Relaxed structures: Fm-3m NdSe(100) on Fm-3m TbTe(100)

1 cell of NdSe(100) on 1 of TbTe(100), with [01-1] along [011]; the film is strained by +3.2% and +3.2% in the plane and −0.7% along its normal. The learned potential PET-MAD placed the film on the substrate, for up to three pairs of terminations. DFT then relaxed up to 6 Å on each side of the interface, with the rest of the substrate held and the rest of the film rigid, and the same atoms of each slab alone.

The interface (4 Nd, 4 Se, 4 Tb and 4 Te atoms), relaxed in r2SCAN+rVV10:
16
Lattice="4.3454 0 0 0 4.3454 0 0 0 35.84" pbc="T T F"
Te 0.015 4.304 6.998
Tb 2.187 2.132 7.626
Tb 0.017 4.301 10.107
Te 2.191 2.13 10.563
Tb 2.189 2.164 13.529
Te 0.016 4.336 13.518
Te 2.189 2.185 16.541
Tb 0.017 0.012 16.778
Se 0.015 0.029 19.618
Nd 2.188 2.202 19.66
Nd 0.014 0.037 22.576
Se 2.186 2.21 22.594
Se 0.012 0.04 25.506
Nd 2.187 2.213 25.537
Nd 0.011 0.041 28.396
Se 2.185 2.214 28.675

The strained slab of Fm-3m NdSe(100) alone (4 Nd and 4 Se atoms), relaxed in r2SCAN+rVV10:
8
Lattice="4.3454 0 0 0 4.3454 0 0 0 22.4" pbc="T T F"
Se 0.005 0.04 6.653
Nd 2.177 2.213 7.016
Nd 0.005 0.039 9.712
Se 2.178 2.212 9.816
Se 0.005 0.038 12.692
Nd 2.179 2.212 12.723
Nd 0.004 0.04 15.582
Se 2.178 2.212 15.862
